Relaxed structures from a DFT study of N at the asymmetric 52.2° grain boundary (3 -4 0)/(2 -11 10) (Σ75) in CsCl-type NiAl

They can include metastable forms and reference structures, such as a clean host or a free molecule. Learned potentials proposed many of the starting structures, and made any amorphous part.

A form of the boundary (Al155N8Ni155), relaxed in r2SCAN:
318
Lattice="8.5913 0 0.0027 -2.8638 14.3188 0.0049 0.4571 -5.3172 30.7048" pbc="T T T"
Al 0 0 0
Al 2.86 -0.003 0.012
Ni -1.426 12.309 0.244
Ni 1.434 12.331 0.184
Ni 4.304 12.329 0.187
Al 0.022 10.312 0.493
Al 2.884 10.321 0.512
Al 5.716 10.314 0.53
Ni -1.416 8.272 0.829
Ni 1.467 8.289 0.828
Ni 4.273 8.295 0.873
Al 0.024 6.288 1.11
Al 2.861 6.292 1.166
Al 5.707 6.3 1.166
Ni 7.188 4.316 1.426
Ni 1.438 4.272 1.512
Ni 4.227 4.296 1.475
Al -0.042 2.273 1.796
Al 2.871 2.277 1.818
Al 5.726 2.291 1.791
Ni 1.42 0.318 2.128
Ni 4.329 0.304 2.123
Ni 7.109 0.3 2.139
Al 2.854 12.593 2.193
Al 5.738 12.613 2.249
Al -0.012 12.628 2.261
Ni -1.384 10.545 2.482
Ni 1.426 10.6 2.473
Ni 4.29 10.56 2.52
Al 0.076 8.577 2.759
Al 5.749 8.568 2.797
Al 2.854 8.579 2.856
Ni -1.352 6.569 3.124
Ni 1.406 6.578 3.101
Ni 4.256 6.601 3.238
Al 5.692 4.593 3.313
Al -0.007 4.533 3.44
Al 2.812 4.602 3.541
Ni 1.402 2.551 3.812
Ni 4.331 2.606 3.855
Ni 7.086 2.571 3.854
Al -0.087 0.615 4.148
Al 2.911 0.639 4.15
Ni 4.238 12.824 4.158
Ni 1.446 12.885 4.21
Al 5.716 0.579 4.348
Ni -1.432 13.044 4.347
Al 5.798 10.931 4.422
Al 0.002 10.94 4.475
Al 2.796 10.874 4.458
Ni -1.282 8.932 4.606
Ni 4.36 8.953 4.732
Ni 1.429 8.882 4.8
Ni 6.891 4.737 5.248
Al 0.02 6.649 5.186
Al 5.88 6.935 5.175
Ni 4.42 4.885 5.317
Al 3.085 6.941 5.372
Al 2.782 2.909 5.794
Al -0.029 2.955 5.847
Ni 1.338 0.897 6.149
N -0.013 4.854 6.133
Ni 4.239 11.062 6.235
Al 5.383 13.227 6.247
Ni 5.717 -1.059 6.32
Al 3.107 -0.922 6.343
N 1.489 7.134 6.278
N -1.228 7.774 6.288
Ni 1.391 11.173 6.342
Ni -1.447 11.515 6.34
Ni 4.378 1.241 6.387
Ni 7.082 1.146 6.455
N 4.554 7.869 6.475
Al 6.105 9.231 6.622
Al 5.755 3.321 6.793
Al 1.441 5.364 7.187
Ni 3.531 4.315 7.45
Ni 7.281 5.583 7.47
Al 4.875 6.258 7.547
Al 0.281 7.871 7.55
Al 3.846 9.019 7.852
Ni 1.641 9.767 8.234
Al -0.595 10.42 8.185
Al 3.101 11.69 8.218
Ni 5.557 10.967 8.255
Al 1.237 -1.318 8.395
Al 5.078 0.043 8.412
Al 0.247 1.379 8.408
Ni 7.409 -0.664 8.479
Ni 2.659 0.637 8.512
Ni 0.767 12.367 8.458
Ni 6.459 2.02 8.825
Al 4.06 2.585 8.895
Ni 1.689 3.392 9.009
Al -0.722 3.987 9.105
Ni 5.485 4.629 9.201
Al 3.048 5.417 9.438
Ni 0.591 6.035 9.395
Al 6.863 6.714 9.536
Ni 4.498 7.362 9.758
Al 2.144 7.993 9.758
Ni -0.19 8.671 9.855
Al 5.986 9.323 9.899
Ni 3.605 10.044 10.05
Al 1.195 10.751 10.274
Ni -1.229 11.389 10.285
Al 4.998 12.082 10.327
Ni 5.487 -1.561 10.395
Al 3.076 -0.891 10.496
Ni 0.691 -0.192 10.471
Al 6.927 0.423 10.64
Ni 4.549 1.052 10.695
Al 2.162 1.734 10.766
Ni -0.181 2.385 10.823
Al 5.987 3.038 11.026
Ni 3.599 3.726 11.117
Al 1.188 4.4 11.221
Ni -1.205 5.051 11.316
Al 5.02 5.712 11.461
Ni 2.625 6.417 11.585
Al 0.226 7.051 11.649
Ni 6.439 7.742 11.72
Al 4.054 8.428 11.881
Ni 1.659 9.053 11.956
Al -0.729 9.746 12.046
Ni 5.474 10.434 12.11
Al 3.086 11.106 12.232
Al 1.157 -1.844 12.401
Ni 0.668 11.797 12.35
Ni 7.358 -1.2 12.499
Al 4.99 -0.535 12.584
Ni 2.609 0.148 12.659
Al 0.228 0.797 12.732
Ni 6.441 1.444 12.873
Al 4.063 2.112 12.935
Ni 1.678 2.772 13.027
Al -0.703 3.437 13.12
Ni 5.506 4.099 13.235
Al 3.112 4.776 13.348
Ni 0.738 5.44 13.437
Al 6.926 6.11 13.539
Ni 4.545 6.782 13.662
Al 2.144 7.45 13.76
Ni -0.257 8.119 13.84
Al 5.96 8.8 13.927
Ni 3.563 9.468 14.036
Al 1.177 10.136 14.119
Ni -1.21 10.816 14.221
Al 4.998 11.475 14.304
Ni 5.463 -2.171 14.41
Al 3.08 -1.488 14.5
Ni 0.689 -0.83 14.586
Al 6.908 -0.166 14.686
Ni 4.522 0.502 14.785
Al 2.134 1.172 14.859
Ni -0.248 1.837 14.968
Al 5.961 2.51 15.062
Ni 3.57 3.17 15.143
Al 1.185 3.841 15.248
Ni -1.198 4.507 15.353
Al 5.009 5.173 15.459
Ni 2.624 5.844 15.564
Al 0.234 6.504 15.645
Ni 6.442 7.177 15.739
Al 4.06 7.842 15.848
Ni 1.672 8.512 15.921
Al -0.714 9.18 16.021
Ni 5.505 9.844 16.12
Al 3.114 10.502 16.207
Ni 0.731 11.185 16.297
Al 1.196 -2.461 16.403
Ni 7.404 -1.802 16.486
Al 5.017 -1.122 16.588
Ni 2.631 -0.454 16.671
Al 0.235 0.214 16.779
Ni 6.451 0.895 16.867
Al 4.051 1.564 16.947
Ni 1.65 2.232 17.044
Al -0.732 2.904 17.168
Ni 5.457 3.574 17.27
Al 3.082 4.238 17.359
Ni 0.688 4.915 17.472
Al 6.897 5.577 17.586
Ni 4.516 6.242 17.68
Al 2.132 6.902 17.772
Ni -0.246 7.57 17.834
Al 5.966 8.217 17.975
Ni 3.585 8.866 18.047
Al 1.204 9.549 18.122
Ni -1.164 10.214 18.208
Al 5.038 10.858 18.306
Ni 5.527 -2.783 18.356
Al 3.108 -2.092 18.475
Ni 0.72 -1.42 18.597
Al 6.923 -0.732 18.661
Ni 4.535 -0.039 18.751
Al 2.14 0.586 18.826
Ni -0.244 1.271 18.987
Al 5.968 1.963 19.057
Ni 3.569 2.597 19.122
Al 1.175 3.302 19.246
Ni 7.399 3.963 19.391
Al 5.006 4.614 19.486
Ni 2.595 5.288 19.589
Al 0.207 5.976 19.681
Ni 6.375 6.629 19.884
Al 4.032 7.28 19.94
Ni 1.646 7.962 20.012
Al -0.733 8.591 20.066
Ni 5.503 9.206 20.236
Al 3.119 9.905 20.211
Ni 0.707 10.574 20.312
Al 1.196 -3.068 20.38
Ni 7.423 -2.375 20.422
Al 5 -1.737 20.433
Ni 2.589 -1.03 20.656
Al 0.208 -0.309 20.808
Ni 6.385 0.343 20.852
Al 4.05 1.021 20.948
Ni 1.697 1.652 20.948
Al -0.669 2.3 21.171
Ni 5.603 2.979 21.312
Al 3.147 3.597 21.268
Ni 0.709 4.384 21.506
Al 6.916 5.027 21.602
Ni 4.506 5.622 21.698
Al 2.134 6.429 21.812
Ni -0.265 6.994 21.882
Ni 5.427 -3.353 22.249
Ni 3.535 8.377 22.195
Ni -1.214 9.678 22.228
Al 5.947 7.635 22.299
Al 1.116 8.971 22.294
Al 4.957 10.332 22.312
Al 3.093 -2.676 22.489
Ni 0.637 -1.953 22.452
Al 6.79 -1.406 22.522
Ni 4.553 -0.753 22.473
Al 2.348 -0.005 22.855
Al 5.913 1.143 23.157
Al 1.319 2.756 23.16
Ni -1.086 3.431 23.237
Ni 2.663 4.699 23.257
Al 4.753 3.65 23.52
Al 0.439 5.693 23.914
Al 0.089 -0.217 24.085
N 1.64 1.145 24.232
Ni 1.816 7.773 24.32
Ni -0.887 7.868 24.252
Ni 7.642 -2.501 24.367
Ni 4.803 -2.159 24.365
N 7.422 1.24 24.419
N 4.705 1.88 24.429
Al 3.087 9.936 24.364
Ni 0.477 10.073 24.387
Al 0.811 -4.213 24.46
Ni 1.955 -2.048 24.472
N 6.207 4.16 24.573
Ni 4.856 8.117 24.557
Al 3.412 6.105 24.913
Al 6.223 6.059 24.86
Al 3.109 2.073 25.335
Ni 1.775 4.129 25.39
Al 0.314 2.079 25.532
Al 6.175 2.365 25.521
Ni -0.696 4.277 25.459
Ni 4.765 0.132 25.907
Ni 1.834 0.061 25.975
Ni 7.476 0.082 26.101
Al 3.398 -1.86 26.249
Al 6.193 -1.926 26.232
Al 0.396 -1.917 26.284
Ni 7.627 -4.03 26.36
Al 0.478 8.435 26.359
Ni 4.749 -3.871 26.497
Ni 1.957 -3.81 26.549
Al 3.283 8.375 26.557
Al 6.281 8.399 26.559
Ni -0.891 6.443 26.853
Ni 1.863 6.408 26.852
Ni 4.792 6.463 26.895
Al 3.382 4.412 27.166
Al 6.201 4.481 27.267
Al 0.502 4.421 27.394
Ni 1.938 2.413 27.469
Ni 4.788 2.436 27.606
Ni 7.546 2.445 27.583
Al 0.445 0.446 27.91
Al 3.341 0.435 27.851
Al 6.119 0.437 27.948
Ni 4.768 -1.586 28.234
Ni 1.904 -1.546 28.186
Ni 7.578 -1.531 28.225
Al 6.206 -3.614 28.446
Al 0.456 -3.599 28.458
Al 3.34 -3.579 28.513
Ni -0.915 8.714 28.568
Ni 1.865 8.71 28.584
Ni 4.775 8.696 28.579
Al 0.468 6.723 28.916
Al 3.323 6.737 28.889
Al 6.237 6.741 28.911
Ni 1.967 4.718 29.232
Ni 4.756 4.742 29.194
Ni -0.993 4.698 29.281
Al 0.487 2.714 29.541
Al 3.333 2.722 29.541
Al 6.17 2.726 29.597
Ni 1.921 0.719 29.834
Ni 4.727 0.725 29.879
Ni 7.61 0.742 29.878
Al 0.479 -1.3 30.177
Al 3.31 -1.307 30.195
Al 6.173 -1.298 30.214
Ni 1.89 -3.315 30.52
Ni 4.76 -3.317 30.523
Ni 7.62 -3.295 30.462
Al 6.198 -5.302 30.69

A form of the boundary (Al155N8Ni155), relaxed in r2SCAN:
318
Lattice="8.5913 0 -0.0014 -2.8638 14.3188 -0.0099 1.6263 -4.3087 30.6588" pbc="T T T"
Al 0 0 0
Al 2.86 0.002 0.018
Ni -1.437 12.304 0.105
Ni 1.428 12.303 0.093
Ni 4.299 12.302 0.08
Al -0.001 10.297 0.365
Al 2.871 10.304 0.37
Al 5.72 10.296 0.372
Ni -1.438 8.27 0.813
Ni 1.439 8.286 0.799
Ni 4.302 8.288 0.81
Al 0.019 6.296 1.184
Al 2.866 6.303 1.168
Al 5.719 6.293 1.189
Ni 7.166 4.324 1.628
Ni 1.468 4.317 1.674
Ni 4.248 4.323 1.664
Al -0.019 2.312 1.906
Al 2.867 2.296 1.915
Al 5.732 2.317 1.921
Ni 1.397 0.308 2.102
Ni 4.307 0.311 2.083
Ni 7.158 0.304 2.081
Al -0.021 12.611 2.135
Al 2.876 12.603 2.125
Al 5.707 12.591 2.142
Ni -1.446 10.584 2.341
Ni 1.43 10.614 2.308
Ni 4.297 10.566 2.349
Al 0.014 8.608 2.745
Al 2.872 8.613 2.762
Al 5.733 8.598 2.781
Ni 4.239 6.629 3.145
Ni 7.185 6.606 3.14
Ni 1.5 6.651 3.133
Al 0.058 4.596 3.602
Al 5.692 4.6 3.562
Al 2.842 4.622 3.802
Ni 1.418 2.527 3.887
Ni 4.266 2.539 3.969
Ni 7.198 2.618 4.048
Al 2.819 0.557 4.135
Al 5.743 0.597 4.144
Ni 1.432 12.89 4.107
Al -0.007 0.574 4.195
Ni -1.494 12.843 4.163
Ni 4.289 12.884 4.172
Al 5.668 10.85 4.338
Al 0.008 10.872 4.28
Al 2.856 10.879 4.296
Ni -1.36 8.909 4.713
Ni 1.447 8.946 4.658
Ni 4.257 8.905 4.748
Al 5.774 7.014 5.041
Al 0.01 6.946 5.074
Ni 7.168 5.038 5.354
Al 2.919 6.843 5.426
N 2.864 4.928 5.734
Ni 4.762 4.737 5.766
Al 2.825 2.934 6.03
Al 5.686 2.609 6.116
Ni -1.457 10.904 6.148
Al 0 12.925 6.092
Al 2.783 13.082 6.116
Ni 4.155 0.742 6.201
Ni 7.234 0.814 6.246
Al -0.202 3.041 6.222
Ni 1.418 10.996 6.185
Ni 1.436 0.571 6.3
Ni 4.169 11.061 6.258
Al 5.683 12.949 6.285
N 4.443 7.585 6.354
N 1.302 6.998 6.479
N 1.402 3.253 7.245
Al 1.651 5.209 7.161
Al 0.862 8.592 7.299
Ni 6.541 4.34 7.442
Ni -0.524 6.347 7.394
Al 5.641 6.635 7.575
Al 4.583 9.134 7.564
Ni -1.525 8.864 7.769
Ni 2.426 10.206 8.111
Al -0.123 10.902 8.099
Ni 5.999 11.367 8.218
Ni 1.36 12.838 8.198
Al 5.642 0.525 8.32
Al 3.767 12.161 8.348
Al 1.761 -0.821 8.402
Ni 8.069 -0.132 8.442
Al 0.886 1.877 8.541
Ni 3.276 1.133 8.562
Ni 7.093 2.36 8.73
Al 4.701 3.253 8.783
Ni 2.238 3.885 9.095
Al -0.294 4.538 9.116
Al 3.625 5.844 9.376
Ni 1.259 6.425 9.433
Ni 5.947 5.299 9.515
Al -1.073 7.237 9.549
Ni 5.133 7.836 9.675
Al 2.75 8.449 9.676
Ni 0.448 9.17 9.716
Al 6.587 9.82 9.94
Ni 4.198 10.43 10.017
Al 1.791 11.239 10.139
Ni -0.611 11.891 10.214
Al 5.595 12.543 10.299
Ni 6.05 -1.039 10.36
Al 3.694 -0.433 10.404
Ni 1.311 0.259 10.507
Al 7.512 0.898 10.607
Ni 5.123 1.559 10.623
Al 2.752 2.209 10.758
Ni 0.354 2.887 10.83
Al 6.54 3.515 10.998
Ni 4.128 4.19 11.122
Al 1.739 4.887 11.243
Ni -0.658 5.573 11.359
Ni 3.163 6.905 11.545
Al 5.544 6.259 11.561
Al 0.802 7.575 11.599
Ni 7.01 8.236 11.759
Al 4.627 8.893 11.855
Ni 2.254 9.569 11.881
Al -0.131 10.238 11.979
Ni 6.051 10.906 12.094
Al 3.674 11.59 12.172
Ni 1.278 12.272 12.278
Al 1.756 -1.39 12.368
Ni 7.954 -0.719 12.452
Al 5.582 -0.044 12.543
Ni 3.199 0.601 12.596
Al 0.82 1.272 12.712
Ni 7.049 1.938 12.823
Al 4.647 2.585 12.908
Ni 2.262 3.249 12.992
Al -0.133 3.928 13.11
Ni 6.073 4.576 13.262
Al 3.665 5.266 13.337
Ni 1.263 5.957 13.41
Al 7.478 6.617 13.556
Ni 5.084 7.295 13.698
Al 2.701 7.961 13.724
Ni 0.315 8.631 13.795
Al 6.529 9.297 13.925
Ni 4.144 9.971 14.017
Al 1.759 10.63 14.079
Ni -0.625 11.294 14.183
Al 5.577 11.968 14.28
Ni 6.046 -1.688 14.375
Al 3.67 -1.018 14.456
Ni 1.279 -0.358 14.553
Al 7.495 0.316 14.651
Ni 5.112 0.969 14.751
Al 2.737 1.636 14.804
Ni 0.362 2.316 14.911
Al 6.554 2.969 15.038
Ni 4.166 3.643 15.132
Al 1.773 4.333 15.202
Ni 7.97 4.994 15.327
Al 5.576 5.655 15.454
Ni 3.183 6.345 15.523
Al 0.795 7.019 15.618
Ni 6.987 7.672 15.745
Al 4.612 8.352 15.852
Ni 2.237 9.018 15.905
Al -0.146 9.672 16.005
Ni 6.07 10.346 16.103
Al 3.679 11.006 16.2
Ni 1.303 11.676 16.281
Al 1.772 -1.981 16.376
Ni 7.974 -1.306 16.473
Al 5.59 -0.642 16.577
Ni 3.205 0.017 16.639
Al 0.82 0.691 16.731
Ni 7.034 1.357 16.86
Al 4.648 2.026 16.932
Ni 2.265 2.693 16.958
Al -0.129 3.371 17.1
Ni 6.086 4.03 17.246
Al 3.684 4.722 17.319
Ni 1.276 5.412 17.394
Al 7.482 6.06 17.546
Ni 5.087 6.739 17.664
Al 2.702 7.403 17.748
Ni 0.3 8.05 17.832
Al 6.529 8.716 17.944
Ni 4.15 9.386 18.06
Al 1.767 10.032 18.113
Ni -0.605 10.707 18.204
Al 5.593 11.378 18.288
Ni 6.071 -2.284 18.378
Al 3.675 -1.602 18.484
Ni 1.298 -0.918 18.561
Al 7.48 -0.25 18.677
Ni 5.095 0.419 18.775
Al 2.722 1.095 18.801
Ni 0.339 1.752 18.897
Al 6.547 2.413 19.057
Ni 4.186 3.083 19.111
Al 1.805 3.729 19.095
Ni 8.007 4.415 19.297
Al 5.609 5.101 19.413
Ni 3.221 5.798 19.534
Al 0.809 6.473 19.657
Ni 6.995 7.101 19.826
Al 4.597 7.779 19.898
Ni 2.226 8.429 20.033
Al -0.163 9.09 20.049
Ni 6.038 9.728 20.149
Al 3.655 10.421 20.252
Ni 1.299 11.027 20.296
Al 1.754 -2.555 20.357
Ni 7.96 -1.903 20.441
Al 5.558 -1.251 20.517
Ni 3.151 -0.442 20.639
Al 0.762 0.167 20.716
Ni 6.901 0.817 20.94
Al 4.599 1.539 20.98
Ni 2.216 2.152 20.981
Al 8.422 2.751 21.107
Ni 1.401 4.689 21.141
Ni 6.09 3.563 21.223
Al 3.724 4.144 21.279
Al 7.643 5.45 21.54
Ni 5.111 6.103 21.561
Al 2.648 6.735 21.872
Ni 0.256 7.628 21.925
Al 6.463 8.11 22.115
Ni 4.073 8.854 22.094
Ni -0.72 10.12 22.214
Al 3.582 -2.173 22.308
Al 1.707 9.463 22.336
Al 5.588 10.809 22.254
Ni 1.35 -1.38 22.438
Ni 5.989 -2.85 22.458
Ni 4.923 -0.218 22.545
Al 7.472 -0.914 22.557
Ni 8.874 1.124 22.887
Al 2.766 0.854 23.092
Al 1.708 3.353 23.08
Ni 0.808 5.648 23.214
Ni 7.873 3.641 23.262
Al 6.487 1.396 23.357
N 5.947 6.735 23.411
Al 5.698 4.779 23.495
N 6.046 2.99 24.177
N 2.906 2.403 24.301
Al 1.666 -2.961 24.371
Ni 3.18 -1.073 24.398
Al 7.551 6.946 24.434
Ni 0.115 9.174 24.41
Ni 5.913 9.417 24.356
Al 4.566 -3.094 24.54
Ni 5.931 -1.008 24.471
Ni 8.806 -0.916 24.507
Al 1.663 7.379 24.54
Ni 3.194 9.246 24.454
Al 7.349 -2.937 24.564
Al 4.524 7.054 24.626
N 4.485 5.06 24.922
Ni 2.586 5.251 24.89
Al 4.43 3.144 25.23
Ni 0.181 4.95 25.302
Al 1.575 2.974 25.615
Al 7.339 3.042 25.581
Ni 3.092 1.083 25.908
Ni 8.709 1.079 25.943
Ni 5.902 1.042 25.998
Al 1.681 -0.862 26.318
Al 4.493 -0.892 26.36
Al 7.341 -0.885 26.376
Ni 3.06 -2.896 26.483
Ni 5.917 -2.902 26.549
Ni 8.843 -2.855 26.493
Al 1.606 9.39 26.512
Al 4.53 9.431 26.521
Al 7.355 9.414 26.461
Ni 0.151 7.37 26.608
Ni 3.083 7.449 26.687
Ni 5.931 7.461 26.769
Al 4.507 5.366 26.854
Al 1.657 5.388 27.094
Al 7.291 5.391 27.054
Ni 5.849 3.337 27.522
Ni 0.164 3.382 27.516
Ni 3.11 3.359 27.511
Al 1.616 1.39 27.875
Al 4.477 1.374 27.894
Al 7.335 1.38 27.911
Ni 3.052 -0.578 28.307
Ni 5.919 -0.626 28.348
Ni 8.795 -0.596 28.315
Al 1.642 -2.603 28.514
Al 4.473 -2.615 28.531
Al 7.37 -2.623 28.521
Ni 0.19 9.683 28.575
Ni 3.042 9.676 28.573
Ni 5.952 9.68 28.554
Al 1.617 7.671 28.735
Al 4.482 7.692 28.741
Al 7.368 7.676 28.75
Ni 0.183 5.664 29.028
Ni 3.101 5.665 28.992
Ni 5.88 5.671 28.982
Al 1.63 3.695 29.466
Al 4.483 3.685 29.488
Al 7.33 3.692 29.472
Ni 3.047 1.7 29.846
Ni 8.787 1.718 29.843
Ni 5.91 1.702 29.857
Al 1.629 -0.308 30.284
Al 4.478 -0.316 30.286
Al 7.35 -0.309 30.291
Ni 3.05 -2.315 30.575
Ni 5.921 -2.315 30.563
Ni 8.786 -2.316 30.55
Al 4.489 9.986 30.638
